Relaxed surfaces of Hf7ZrO16 (I-4m2)

Miller indices refer to the conventional cell with roughly a = 7.2 Å, c = 10.5 Å. A slab's termination, or an adsorbate's site, needn't be the most stable one. Unless it was free, the lattice is the bulk crystal's, which may come from another functional.

A (101) slab (14 Hf, 32 O and 2 Zr atoms), relaxed in r2SCAN with the first 24 atoms held:
48
Lattice="7.1596 0 0 -3.5798 6.3178 0 0 0 25.6458" pbc="T T F"
O 1.802 0.957 10.45
O 5.358 0.957 10.45
O 0 4.579 10.771
O 3.58 4.573 10.778
Hf 3.58 2.261 11.347
Hf -1.791 5.42 11.346
Hf 1.791 5.42 11.346
Hf 0 2.265 11.35
O 1.787 3.101 11.925
O 5.372 3.101 11.925
O 0 0.406 12.231
O 3.58 0.405 12.246
O -1.788 5.246 13.399
O 1.788 5.246 13.399
O 0 2.553 13.718
O 3.58 2.557 13.709
Zr 0 0.233 14.297
Hf 3.58 0.228 14.294
Hf -1.791 3.391 14.297
Hf 1.791 3.391 14.297
O 1.801 1.079 14.879
O 5.359 1.079 14.879
O 0 4.698 15.192
O 3.58 4.683 15.198
O 1.84 3.066 7.555
O 5.32 3.066 7.555
O 0 0.276 7.777
O 3.58 0.264 7.792
Hf 1.786 1.202 8.397
Hf 5.374 1.202 8.397
Hf 3.58 4.239 8.474
Zr 0 4.303 8.496
O -1.798 5.125 9.065
O 1.798 5.125 9.065
O 0 2.419 9.315
O 3.58 2.414 9.333
O -1.781 3.233 16.32
O 1.781 3.233 16.32
O 0 0.531 16.576
O 3.58 0.523 16.583
Hf 1.791 1.377 17.147
Hf 5.368 1.377 17.147
Hf 0 4.447 17.248
Hf 3.58 4.45 17.253
O -1.793 5.389 17.855
O 1.793 5.389 17.855
O 0 2.579 18.085
O 3.58 2.579 18.077

A (100) slab (21 Hf, 48 O and 3 Zr atoms), relaxed in r2SCAN:
72
Lattice="7.1596 0 0 0 10.4115 0 0 0 25.7627" pbc="T T F"
O 3.58 1.378 7.541
O 0 1.369 7.551
O 0 3.944 7.619
O 3.58 3.95 7.61
Hf 1.79 2.604 7.815
Hf 5.37 2.604 7.815
O 1.79 6.245 9.249
O 5.369 6.245 9.249
O 1.772 9.163 9.211
O 5.387 9.163 9.211
Hf 0 0.083 9.343
Zr 3.58 0.076 9.325
O 1.785 1.244 9.348
O 5.374 1.244 9.348
O 1.803 3.712 9.443
O 5.357 3.712 9.443
Hf 0 5.174 9.363
Hf 3.58 5.166 9.369
Hf 1.788 7.865 10.858
Hf 5.372 7.865 10.858
O 0 6.787 11.01
O 3.58 6.785 11.016
O 0 1.494 11.069
O 3.58 1.502 11.072
O 0 4.137 11.117
O 3.58 4.146 11.146
O 0 9.327 11.065
O 3.58 9.322 11.057
Hf 1.79 2.572 11.173
Hf 5.37 2.572 11.173
O 1.791 0.986 12.881
O 5.369 0.986 12.881
O 1.775 3.607 12.881
O 5.384 3.607 12.881
Zr 0 5.279 12.881
Hf 3.58 5.289 12.881
O 1.793 6.209 12.881
O 5.366 6.209 12.881
O 1.794 8.786 12.881
O 5.365 8.786 12.881
Hf 3.58 10.249 12.881
Hf 0 10.256 12.881
Hf 1.79 2.572 14.59
Hf 5.37 2.572 14.59
O 0 4.137 14.646
O 3.58 4.146 14.616
O 0 1.494 14.694
O 3.58 1.502 14.691
O 3.58 6.785 14.747
O 0 9.327 14.698
O 3.58 9.322 14.706
O 0 6.787 14.753
Hf 1.788 7.865 14.905
Hf 5.372 7.865 14.905
O 1.803 3.712 16.32
O 5.357 3.712 16.32
Hf 0 0.083 16.42
Zr 3.58 0.076 16.437
O 1.785 1.244 16.415
O 5.374 1.244 16.415
Hf 0 5.174 16.4
Hf 3.58 5.166 16.394
O 1.79 6.245 16.513
O 5.369 6.245 16.513
O 1.772 9.163 16.552
O 5.387 9.163 16.552
Hf 1.79 2.604 17.948
Hf 5.37 2.604 17.948
O 0 3.944 18.144
O 0 1.369 18.211
O 3.58 1.378 18.222
O 3.58 3.95 18.152

A (101) slab (14 Hf, 32 O and 2 Zr atoms), relaxed in r2SCAN with the first 24 atoms held:
48
Lattice="7.1596 0 0 -3.5798 6.3178 0 0 0 25.6475" pbc="T T F"
O -1.788 5.246 10.449
O 1.788 5.246 10.449
O 0 2.553 10.767
O 3.58 2.557 10.759
Zr 0 0.233 11.346
Hf 3.58 0.228 11.343
Hf -1.791 3.391 11.347
Hf 1.791 3.391 11.347
O 1.801 1.079 11.929
O 5.359 1.079 11.929
O 0 4.698 12.241
O 3.58 4.683 12.248
O -1.778 3.218 13.399
O 1.778 3.218 13.399
O 0 0.522 13.72
O 3.58 0.516 13.728
Hf 1.791 1.364 14.296
Hf 5.369 1.364 14.296
Hf 0 4.522 14.296
Hf 3.58 4.526 14.299
O -1.793 5.362 14.874
O 1.793 5.362 14.874
O 0 2.666 15.195
O 3.58 2.667 15.18
O 1.802 1.045 7.562
O 5.358 1.045 7.562
O 0 4.547 7.79
O 3.58 4.549 7.792
Hf -1.79 5.496 8.394
Hf 1.79 5.496 8.394
Hf 3.58 2.245 8.496
Hf 0 2.259 8.5
O 1.788 3.093 9.07
O 5.372 3.093 9.07
O 0 0.393 9.311
O 3.58 0.388 9.325
O 1.788 1.204 16.321
O 5.372 1.204 16.321
O 0 4.844 16.551
O 3.58 4.816 16.571
Hf -1.792 5.659 17.14
Hf 1.792 5.659 17.14
Hf 0 2.41 17.245
Zr 3.58 2.416 17.258
O -1.769 3.38 17.852
O 1.769 3.38 17.852
O 0 0.545 18.08
O 3.58 0.55 18.093

A (213) slab (35 Hf, 80 O and 5 Zr atoms), relaxed in r2SCAN with the first 52 atoms held:
120
Lattice="7.2615 0 0 3.5296 15.6155 0 0 0 28.9021" pbc="T T F"
O 7.615 2.377 11.989
O 9.369 10.197 12.003
O 7.212 4.937 12.207
O 8.982 12.752 12.204
O 3.99 4.838 12.582
O 5.743 12.658 12.597
Hf 1.963 6.122 12.689
Hf 5.597 6.121 12.693
Hf 3.732 13.928 12.693
Hf 7.363 13.927 12.693
O 3.581 7.387 12.805
O 5.347 15.207 12.795
O 7.617 7.304 13.176
O 9.379 15.115 13.18
O 5.445 2.05 13.385
O 7.206 9.85 13.388
O 2.221 1.959 13.765
O 3.984 9.769 13.768
Hf 3.833 3.238 13.87
Zr 7.464 3.237 13.869
Hf 5.599 11.045 13.869
Hf 9.233 11.044 13.873
O 1.827 4.521 13.974
O 3.579 12.319 13.973
O 7.615 12.225 14.342
O 5.84 4.43 14.357
O 5.453 6.985 14.557
O 7.212 14.785 14.56
O 3.99 14.685 14.935
Hf 2.068 0.353 15.047
Hf 5.695 0.354 15.043
O 2.214 6.891 14.95
Hf 3.833 8.16 15.046
Hf 7.464 8.161 15.046
O 9.079 9.44 15.148
O 7.313 1.62 15.158
O 4.087 1.537 15.529
O 5.849 9.348 15.533
O 3.677 4.082 15.742
O 5.445 11.898 15.738
O 7.716 4.001 16.121
O 9.483 11.807 16.119
Hf 2.069 5.277 16.222
Hf 5.703 5.276 16.226
Hf 3.833 13.086 16.223
Zr 7.464 13.085 16.223
O 7.311 6.552 16.327
O 9.088 14.369 16.328
O 4.086 6.457 16.695
O 5.84 14.278 16.71
O 1.923 1.217 16.911
O 3.682 9.017 16.913
O 3.224 0.239 7.378
O 7.39 2.764 7.749
O 0.162 0.272 7.936
Hf 1.818 1.535 8.172
Hf 5.733 1.757 8.238
O 3.91 2.808 8.432
O 5.285 13.241 8.741
Zr 7.149 14.502 8.827
O 9.214 13.148 8.905
O 5.215 0.089 9.326
Hf 3.56 14.355 9.25
O 2.185 0.14 9.698
O 1.715 2.617 9.885
O 3.445 10.404 9.878
O 6.067 2.362 10.061
Hf 3.723 3.925 10.21
O 5.518 4.831 10.224
O 7.426 10.633 10.213
Hf 9.236 11.672 10.395
Hf 7.408 3.929 10.495
Hf 5.638 11.936 10.466
O 7.08 13.316 10.58
O 2.05 5.007 10.731
O 3.836 12.894 10.865
O 10.729 15.427 11.025
O 9.005 7.857 11.065
O 5.723 7.755 11.381
Hf 2.091 1.157 11.515
Hf 7.413 8.942 11.548
Zr 3.729 9.033 11.497
Hf 5.622 1.039 11.585
O 3.714 2.482 11.561
O 3.915 0.056 11.669
O 5.309 10.344 11.718
O 5.994 1.061 17.202
O 7.382 11.328 17.246
O 7.597 8.9 17.329
Hf 5.668 10.358 17.32
Hf 7.571 2.36 17.412
Hf 3.881 2.458 17.369
Hf 9.212 10.226 17.385
O 5.581 3.638 17.535
O 2.285 3.536 17.859
O 4.097 11.583 17.893
O 3.73 14.118 18.057
O 1.977 6.379 18.181
O 7.745 13.698 18.345
Zr 3.9 7.449 18.439
Hf 9.189 15.082 18.448
Hf 5.586 15.353 18.529
O 3.87 0.766 18.699
O 5.796 6.547 18.68
Hf 7.583 7.475 18.698
O 5.263 9.031 18.842
O 0.59 1.011 19.034
O 2.316 8.783 19.018
O 9.094 11.245 19.204
O 6.082 11.332 19.601
Hf 4.031 12.66 19.669
O 5.614 13.883 20.013
Hf 7.719 12.493 20.063
O 9.536 13.749 20.177
O 7.397 8.59 20.48
Hf 5.573 9.647 20.668
Hf 9.475 9.857 20.739
O 3.871 11.114 20.969
O 3.92 8.616 21.13
O 8.089 11.158 21.534

A (105) slab (42 Hf, 96 O and 6 Zr atoms), relaxed in r2SCAN with the first 76 atoms held:
144
Lattice="7.1596 0 0 -3.5798 18.6407 0 0 0 29.9585" pbc="T T F"
O -1.778 16.215 11.962
O 1.778 16.215 11.962
O 0 18.094 12.002
O 3.58 18.078 11.998
Zr 0 1.454 12.482
Hf 3.58 1.452 12.477
O 1.787 5.176 12.461
O 5.372 5.176 12.461
O 3.58 7.041 12.505
O 0 7.05 12.503
Hf -1.791 10.774 12.482
Hf 1.791 10.774 12.482
O -1.788 12.777 12.961
O 1.788 12.777 12.961
O 0 14.651 13.003
O 3.58 14.662 12.992
O 1.801 1.741 13.469
O 5.359 1.741 13.469
O 0 3.617 13.502
O 3.58 3.626 13.498
Hf 1.791 7.337 13.481
Hf 5.369 7.337 13.481
Hf 0 16.657 13.482
Hf 3.58 16.659 13.487
O -1.778 9.34 13.961
O 1.778 9.34 13.961
O 0 11.219 14.001
O 3.58 11.204 13.998
O 0 0.176 14.503
O 3.58 0.166 14.505
Hf 1.791 3.899 14.482
Hf 5.369 3.899 14.482
Hf 0 13.218 14.476
Zr 3.58 13.22 14.481
O -1.793 16.942 14.461
O 1.793 16.942 14.461
O 1.788 5.903 14.96
O 5.372 5.903 14.96
O 0 7.776 15.003
O 3.58 7.787 14.991
Hf 1.791 0.463 15.481
Hf 5.369 0.463 15.481
Hf 0 9.782 15.481
Hf 3.58 9.784 15.486
O -1.779 13.507 15.468
O 1.779 13.507 15.468
O 0 15.392 15.498
O 3.58 15.382 15.502
O 1.778 2.466 15.961
O 5.381 2.466 15.961
O 0 4.344 16.001
O 3.58 4.329 15.997
Hf 0 6.344 16.476
Zr 3.58 6.345 16.481
O -1.793 10.067 16.46
O 1.793 10.067 16.46
O 0 11.932 16.504
O 3.58 11.942 16.502
Hf -1.789 15.665 16.481
Hf 1.789 15.665 16.481
O 0 0.901 17.002
O 3.58 0.913 16.991
O -1.792 17.669 16.96
O 1.792 17.669 16.96
Hf 0 2.908 17.481
Hf 3.58 2.909 17.486
O 1.779 6.632 17.467
O 5.381 6.632 17.467
O 0 8.517 17.497
O 3.58 8.508 17.501
Hf -1.789 12.229 17.48
Hf 1.789 12.229 17.48
O -1.802 14.232 17.96
O 1.802 14.232 17.96
O 0 16.095 17.997
O 3.58 16.11 18
O 0 6.146 7.592
O 3.58 6.118 7.585
O 0 2.302 8.544
O 3.58 2.312 8.543
Hf 1.796 6.294 8.517
Hf 5.364 6.294 8.517
O 1.834 8.21 9.174
O 5.326 8.21 9.174
Hf 1.79 2.573 9.439
Hf 5.37 2.573 9.439
O 0 17.346 9.578
O 3.58 17.346 9.579
O 1.78 4.571 9.778
O 5.379 4.571 9.778
O 3.58 6.434 10.107
O 0 6.456 10.099
Hf -1.789 17.661 10.477
Hf 1.789 17.661 10.477
Zr 0 8.391 10.584
Hf 3.58 8.376 10.552
O 0 13.926 10.596
O 3.58 13.926 10.597
O 1.794 1.017 10.803
O 5.366 1.017 10.803
O 0 2.948 11.048
O 3.58 2.942 11.053
O 0 10.58 11.427
O 3.58 10.567 11.42
Hf 0 4.931 11.458
Hf 3.58 4.925 11.472
Hf -1.789 14.229 11.513
Hf 1.789 14.229 11.513
O 1.794 8.674 11.616
O 5.366 8.674 11.616
O 0 5.001 18.345
O 3.58 5.008 18.345
Hf 3.58 18.093 18.44
O 1.792 3.115 18.543
O 5.367 3.115 18.543
Hf 1.789 8.757 18.501
Hf 5.37 8.757 18.501
Zr 0 18.098 18.466
O -1.816 10.74 18.909
O 1.816 10.74 18.909
O 0 12.663 19.143
O 3.58 12.67 19.161
Hf 1.788 5.3 19.382
Hf 5.371 5.3 19.382
O -1.802 18.402 19.373
O 1.802 18.402 19.373
Hf 0 14.656 19.482
Hf 3.58 14.661 19.484
O 1.789 7.233 19.858
O 5.371 7.233 19.858
O 0 9.104 20.178
O 3.58 9.101 20.187
O -1.786 14.977 20.382
O 1.786 14.977 20.382
Zr 0 11.112 20.546
Hf 3.58 11.104 20.508
O 0 5.461 20.774
O 3.58 5.463 20.774
Hf 0 7.373 21.441
Hf 3.58 7.376 21.443
O -1.802 11.375 21.428
O 1.802 11.375 21.428
O 1.788 7.535 22.372
O 5.371 7.535 22.372

A (314) slab (42 Hf, 96 O and 6 Zr atoms), relaxed in r2SCAN with the first 68 atoms held:
144
Lattice="7.2615 0 0 -0.2024 21.5121 0 0 0 28.1695" pbc="T T F"
O 3.579 1.801 11.772
O 1.713 7.18 11.772
O 7.11 12.549 11.779
O 5.25 17.947 11.769
O 0.354 1.667 12.128
O 5.751 7.048 12.14
O 3.885 12.426 12.139
O 2.011 17.811 12.149
Hf 0.101 8.308 12.384
Zr 3.732 8.307 12.383
Hf 0 19.063 12.383
Hf 3.631 19.062 12.383
O 7.212 4.188 12.625
O 5.356 9.572 12.628
O 3.474 14.933 12.629
O 1.615 20.323 12.625
O 3.99 4.048 12.987
O 2.108 9.439 12.998
O 0.252 14.811 12.997
O 5.647 20.189 12.997
Hf 1.963 5.313 13.234
Hf 5.597 5.311 13.238
Hf 1.867 16.068 13.237
Hf 5.501 16.066 13.241
O 5.445 1.19 13.48
O 3.581 6.558 13.487
O 1.721 11.957 13.477
O -0.153 17.323 13.48
O 2.221 1.058 13.848
O 0.355 6.435 13.847
O 3.883 17.189 13.836
O 5.743 11.821 13.857
Zr 0.202 2.316 14.092
Hf 3.833 2.317 14.092
Hf 0.101 13.072 14.091
Hf 3.732 13.073 14.092
O 1.827 3.582 14.336
O -0.055 8.942 14.337
O 5.347 14.333 14.333
O 3.48 19.71 14.333
O 5.84 3.449 14.706
O 3.984 8.82 14.705
O 2.117 14.199 14.706
O 0.258 19.57 14.695
Hf 1.971 10.076 14.949
Hf 5.599 10.078 14.945
Hf 1.865 20.833 14.946
Hf 5.493 20.835 14.942
O 0.051 0.568 15.196
O 5.453 5.967 15.186
O 3.579 11.333 15.189
O 1.713 16.712 15.188
O 0.354 11.199 15.545
O 4.087 0.445 15.556
O 2.214 5.83 15.566
O 5.751 16.579 15.557
Hf 0.202 7.082 15.8
Hf 3.833 7.081 15.8
Hf 0.101 17.839 15.8
Zr 3.732 17.838 15.8
O 3.677 2.952 16.045
O 1.817 8.342 16.041
O -0.05 13.72 16.041
O 5.356 19.103 16.045
O 0.454 2.83 16.413
O 5.849 8.209 16.414
O 3.99 13.58 16.403
O 2.108 18.971 16.415
O 0.296 21.11 7.545
O 3.534 0.488 7.626
O 7.067 2.177 7.73
Hf 1.584 1.097 8.124
Hf 5.266 1.621 8.315
O 1.564 18.632 8.411
O 5.472 18.752 8.658
O 3.882 2.991 8.759
Hf -0.025 19.805 8.981
Zr 3.639 20.156 9.017
O 5.273 21.305 9.191
O 6.994 15.868 9.251
O 3.716 15.98 9.56
O 1.866 21.089 9.591
O 1.449 1.992 9.933
Hf 5.484 17.05 9.878
Hf 1.881 17.247 9.904
O 5.241 13.022 10.092
O 3.377 18.556 10.224
O 5.8 2.043 10.3
O 1.996 12.995 10.37
O 0.125 18.204 10.497
Hf 3.857 3.506 10.681
Hf 3.674 14.159 10.706
Zr 0.032 14.308 10.703
Hf 0.123 3.403 10.826
O 5.579 4.513 10.777
O 3.531 10.122 10.939
O 7.016 20.757 10.923
O 1.608 15.531 11.032
O 2.036 4.35 11.177
O 0.22 10.048 11.199
O 3.783 20.816 11.229
O 5.612 15.372 11.331
Hf 5.668 0.414 11.549
Hf 1.996 0.517 11.472
Hf 1.913 11.215 11.533
Hf 5.489 11.344 11.531
Hf 2.064 4.042 16.648
Hf 1.946 15.025 16.578
Hf 5.653 4.178 16.653
Hf 5.529 14.89 16.658
O 3.653 15.994 16.656
O 1.951 0.047 16.846
O 0.085 5.335 16.981
O 5.52 10.993 17.032
O 4.048 5.282 17.24
O 5.771 21.319 17.158
O 0.377 16.174 17.295
Zr 0.19 12.003 17.383
Hf 0.253 1.062 17.473
Hf 3.876 1.234 17.476
O 2.084 11.101 17.528
Hf 3.874 12.03 17.64
O -0.012 18.686 17.73
O 5.582 2.363 17.8
O 1.58 13.554 17.957
O 3.999 18.241 17.987
O 2.336 2.385 18.098
O 5.902 13.283 18.143
Hf 5.442 19.588 18.233
Hf 1.867 19.879 18.328
O 5.386 15.711 18.577
O 3.663 20.891 18.609
O 0.411 21.115 18.944
O 2.343 15.799 19.011
Hf 0.327 17.074 19.181
O 3.691 12.938 19.534
Hf 4.028 16.843 19.567
O 1.857 18.3 19.66
Hf 1.885 13.977 19.849
O 5.804 18.108 19.806
Hf 5.788 14.16 19.961
O 0.242 12.914 20.235
O 0.146 15.41 20.318
O 4.368 15.352 20.878

A (001) slab (14 Hf, 32 O and 2 Zr atoms), relaxed in r2SCAN with the first 16 atoms held:
48
Lattice="7.1596 0 0 0 7.1596 0 0 0 24.8565" pbc="T T F"
Hf 1.789 1.791 11.13
Hf 5.37 1.791 11.13
Hf 1.789 5.369 11.13
Hf 5.37 5.369 11.13
O 3.58 1.788 12.15
O 3.58 5.372 12.15
O 0 1.778 12.151
O 0 5.381 12.151
O 1.793 0 12.714
O 5.367 0 12.714
O 1.779 3.58 12.706
O 5.381 3.58 12.706
Hf 0 0 13.733
Hf 3.58 0 13.728
Hf 0 3.58 13.739
Zr 3.58 3.58 13.733
O 1.808 0 7.552
O 5.352 0 7.552
O 1.782 3.58 7.561
O 5.377 3.58 7.561
Zr 0 0 8.462
Hf 3.58 0 8.52
Hf 0 3.58 8.51
Hf 3.58 3.58 8.48
O 0 1.783 9.429
O 3.58 1.806 9.421
O 0 5.377 9.429
O 3.58 5.353 9.421
O 1.826 0 10.163
O 5.333 0 10.163
O 1.772 3.58 10.162
O 5.387 3.58 10.162
O 0 1.791 14.702
O 3.58 1.781 14.706
O 0 5.369 14.702
O 3.58 5.379 14.706
O 1.781 0 15.446
O 5.378 0 15.446
O 1.785 3.58 15.445
O 5.374 3.58 15.445
Hf 1.788 1.789 16.372
Hf 5.371 1.789 16.372
Hf 1.788 5.37 16.372
Hf 5.371 5.37 16.372
O 0 1.791 17.306
O 3.58 1.79 17.303
O 0 5.369 17.306
O 3.58 5.369 17.303

A (301) slab (35 Hf, 80 O and 5 Zr atoms), relaxed in r2SCAN with the first 48 atoms held:
120
Lattice="7.1596 0 0 -3.5798 16.0223 0 0 0 26.1845" pbc="T T F"
O 1.802 2.732 10.99
O 5.358 2.732 10.99
O 0 11.294 11.104
O 3.58 11.292 11.114
Hf 0 4.279 11.344
Hf 3.58 4.274 11.343
Hf -1.789 12.285 11.344
Hf 1.789 12.285 11.344
O 1.787 5.268 11.571
O 5.372 5.268 11.571
O 0 13.819 11.706
O 3.58 13.829 11.694
O 1.788 7.805 12.152
O 5.372 7.805 12.152
O 0 0.34 12.29
O 3.58 0.343 12.28
Hf 1.789 1.337 12.506
Hf 5.37 1.337 12.506
Hf 0 9.343 12.505
Zr 3.58 9.348 12.506
O -1.779 10.35 12.736
O 1.779 10.35 12.736
O 0 2.875 12.848
O 3.58 2.88 12.863
O -1.802 12.88 13.316
O 1.802 12.88 13.316
O 0 5.418 13.44
O 3.58 5.42 13.43
Hf 1.791 6.411 13.67
Hf 5.369 6.411 13.67
Hf 0 14.428 13.671
Hf 3.58 14.423 13.669
O -1.787 15.417 13.897
O 1.787 15.417 13.897
O 3.58 7.945 14.032
O 0 7.955 14.02
O 1.792 1.931 14.479
O 5.368 1.931 14.479
O 0 10.489 14.616
O 3.58 10.492 14.607
Zr 0 3.475 14.832
Hf 3.58 3.469 14.831
Hf -1.789 11.486 14.832
Hf 1.789 11.486 14.832
O 1.801 4.476 15.062
O 5.359 4.476 15.062
O 0 13.024 15.174
O 3.58 13.028 15.189
O 1.821 3.651 7.582
O 5.339 3.651 7.582
O 0 11.709 7.57
O 3.58 11.715 7.563
Zr 0 5.047 8.076
Hf 3.58 5.014 8.088
O 1.797 6.163 8.076
O 5.363 6.163 8.076
Hf -1.789 12.923 8.072
Hf 1.789 12.923 8.072
O 0 14.205 8.09
O 3.58 14.214 8.106
O 0 1.142 8.712
O 3.58 1.14 8.717
O -1.784 8.956 8.654
O 1.784 8.956 8.654
Hf 1.791 2.158 9.023
Hf 5.368 2.158 9.023
Hf 0 10.194 9.068
Hf 3.58 10.198 9.061
O 0 3.627 9.43
O 3.58 3.619 9.443
O -1.794 11.329 9.356
O 1.794 11.329 9.356
O 0 6.217 9.881
O 3.58 6.198 9.879
O -1.791 13.746 9.864
O 1.791 13.746 9.864
Hf 1.793 7.356 9.994
Hf 5.366 7.356 9.994
Zr 0 15.238 10.005
Hf 3.58 15.223 10.001
O 1.779 0.197 10.325
O 5.38 0.197 10.325
O 0 8.704 10.508
O 3.58 8.695 10.489
O 1.784 7.056 15.672
O 5.376 7.056 15.672
O 3.58 15.57 15.833
O 0 15.57 15.852
Hf 1.788 0.525 16.169
Hf 5.371 0.525 16.169
Hf 0 8.4 16.181
Hf 3.58 8.398 16.182
O 0 2.003 16.321
O 3.58 2.009 16.305
O -1.795 9.547 16.304
O 1.795 9.547 16.304
O -1.79 12.131 16.741
O 1.79 12.131 16.741
O 0 4.429 16.822
O 3.58 4.424 16.825
Hf 1.791 5.56 17.111
Hf 5.369 5.56 17.111
Zr 0 13.6 17.163
Hf 3.58 13.598 17.151
O 0 6.801 17.523
O 3.58 6.8 17.518
O -1.805 14.63 17.454
O 1.805 14.63 17.454
O 1.797 1.541 18.069
O 5.363 1.541 18.069
Hf 0 2.834 18.106
Hf 3.58 2.823 18.1
O 0 9.599 18.092
O 3.58 9.595 18.106
Hf -1.793 10.72 18.084
Hf 1.793 10.72 18.084
O 1.785 4.04 18.608
O 5.375 4.04 18.608
O 0 12.092 18.603
O 3.58 12.096 18.587

A (301) slab (35 Hf, 80 O and 5 Zr atoms), relaxed in r2SCAN with the first 48 atoms held:
120
Lattice="7.1596 0 0 -3.5798 16.0223 0 0 0 26.178" pbc="T T F"
O 1.788 7.805 10.989
O 5.372 7.805 10.989
O 0 0.34 11.126
O 3.58 0.343 11.117
Hf 1.789 1.337 11.342
Hf 5.37 1.337 11.342
Hf 0 9.343 11.342
Zr 3.58 9.348 11.343
O -1.779 10.35 11.572
O 1.779 10.35 11.572
O 0 2.875 11.684
O 3.58 2.88 11.699
O -1.802 12.88 12.152
O 1.802 12.88 12.152
O 0 5.418 12.276
O 3.58 5.42 12.267
Hf 1.791 6.411 12.507
Hf 5.369 6.411 12.507
Hf 0 14.428 12.507
Hf 3.58 14.423 12.506
O -1.787 15.417 12.734
O 1.787 15.417 12.734
O 3.58 7.945 12.869
O 0 7.955 12.857
O 1.792 1.931 13.315
O 5.368 1.931 13.315
O 3.58 10.492 13.443
O 0 10.489 13.452
Zr 0 3.475 13.669
Hf 3.58 3.469 13.668
Hf -1.789 11.486 13.668
Hf 1.789 11.486 13.668
O 1.801 4.476 13.899
O 5.359 4.476 13.899
O 0 13.024 14.01
O 3.58 13.028 14.026
O 1.778 7.006 14.479
O 5.381 7.006 14.479
O 0 15.567 14.603
O 3.58 15.568 14.593
Hf 1.789 0.537 14.833
Hf 5.37 0.537 14.833
Hf 0 8.549 14.832
Hf 3.58 8.554 14.833
O -1.793 9.543 15.06
O 1.793 9.543 15.06
O 0 2.071 15.195
O 3.58 2.081 15.183
O 0 0.777 7.563
O 3.58 0.783 7.564
O -1.779 8.73 7.584
O 1.779 8.73 7.584
Hf 1.788 1.988 8.076
Hf 5.372 1.988 8.076
O 0 3.273 8.112
O 3.58 3.275 8.108
Hf 0 10.1 8.088
Hf 3.58 10.116 8.088
O -1.793 11.23 8.074
O 1.793 11.23 8.074
O 0 6.212 8.718
O 3.58 6.212 8.723
O -1.801 14.025 8.653
O 1.801 14.025 8.653
Hf 1.789 7.231 9.021
Hf 5.371 7.231 9.021
Zr 0 15.263 9.046
Hf 3.58 15.273 9.065
O 1.78 0.389 9.354
O 5.38 0.389 9.354
O 0 8.696 9.438
O 3.58 8.697 9.423
O 1.796 2.804 9.869
O 5.364 2.804 9.869
O 0 11.283 9.865
O 3.58 11.284 9.873
Hf 0 4.289 10.006
Hf 3.58 4.288 10.008
Hf -1.79 12.43 10
Hf 1.79 12.43 10
O 1.787 5.268 10.322
O 5.372 5.268 10.322
O 0 13.768 10.507
O 3.58 13.782 10.504
O -1.795 12.128 15.671
O 1.795 12.128 15.671
O 0 4.619 15.85
O 3.58 4.621 15.861
Hf 1.787 5.6 16.167
Hf 5.372 5.6 16.167
Zr 0 13.48 16.184
Hf 3.58 13.472 16.18
O 0 7.087 16.308
O 3.58 7.084 16.306
O -1.804 14.635 16.305
O 1.804 14.635 16.305
O 1.797 1.19 16.739
O 5.363 1.19 16.739
O 0 9.507 16.805
O 3.58 9.504 16.824
Hf -1.79 10.634 17.109
Hf 1.79 10.634 17.109
Hf 0 2.658 17.155
Hf 3.58 2.655 17.153
O 1.788 3.676 17.454
O 5.372 3.676 17.454
O 0 11.873 17.528
O 3.58 11.877 17.523
O 1.779 6.608 18.067
O 5.38 6.608 18.067
Hf 0 7.91 18.098
Zr 3.58 7.891 18.114
O 0 14.688 18.104
O 3.58 14.68 18.115
Hf -1.794 15.807 18.089
Hf 1.794 15.807 18.089
O 0 1.159 18.588
O 3.58 1.164 18.595
O -1.77 9.12 18.607
O 1.77 9.12 18.607

A (110) slab (21 Hf, 48 O and 3 Zr atoms), relaxed in r2SCAN with the first 28 atoms held:
72
Lattice="7.2615 0 0 -0.2024 7.2587 0 0 0 30.1879" pbc="T T F"
Hf 1.761 1.818 12.563
Hf 5.395 1.814 12.563
Hf 1.664 5.445 12.563
Hf 5.298 5.44 12.563
O 1.624 0.197 13.82
O 3.787 1.625 13.836
O 7.01 2.012 13.827
O 1.915 3.432 13.826
O 5.144 3.827 13.826
O 0.05 5.246 13.827
O 3.272 5.634 13.836
O 5.435 7.062 13.82
Zr 0 0 15.094
Hf 3.631 0 15.093
Hf -0.101 3.629 15.095
Hf 3.53 3.629 15.094
O 5.243 0.196 16.361
O 0.151 1.629 16.367
O 3.377 2.01 16.362
O 5.541 3.427 16.351
O 1.518 3.831 16.351
O 3.682 5.249 16.362
O 6.908 5.629 16.367
O 1.816 7.063 16.361
Hf 1.769 1.811 17.625
Hf 5.396 1.815 17.625
Hf 1.663 5.443 17.625
Hf 5.291 5.448 17.625
O -0.048 1.828 6.733
O 3.585 1.784 6.772
Hf 1.76 1.811 7.534
Hf 5.409 1.808 7.535
O 5.339 3.222 8.849
O 1.778 0.428 8.877
O 5.505 0.414 8.869
O 1.716 3.212 8.859
O -0.114 5.439 8.955
O 3.449 5.47 8.952
Zr 3.513 3.799 10.019
Hf -0.181 7.108 10.038
Hf -0.107 3.854 10.076
Hf 3.436 7.056 10.104
O 0.12 1.708 11.185
O 3.41 1.903 11.177
O 5.322 0.07 11.342
O 5.472 3.564 11.34
O 1.599 3.846 11.292
O 1.725 7.041 11.289
O 3.603 5.333 11.404
O 6.985 5.574 11.404
O 1.673 0.07 18.839
O 1.847 3.563 18.842
O -0.028 5.315 18.788
O 3.352 5.594 18.785
O 5.219 3.842 18.892
O 5.367 7.048 18.89
O 3.746 1.685 18.998
O 7.035 1.929 19.02
Zr 3.518 3.857 20.114
Hf 7.063 7.048 20.087
Hf 3.443 7.118 20.149
Hf 7.135 3.791 20.17
O 3.501 5.422 21.242
O 7.07 5.484 21.233
O 1.891 0.419 21.316
O 5.377 0.425 21.313
O 1.599 3.216 21.343
O 5.425 3.208 21.337
Hf 1.752 1.806 22.654
Hf 5.395 1.806 22.658
O 7.207 1.717 23.449
O 3.571 1.884 23.423
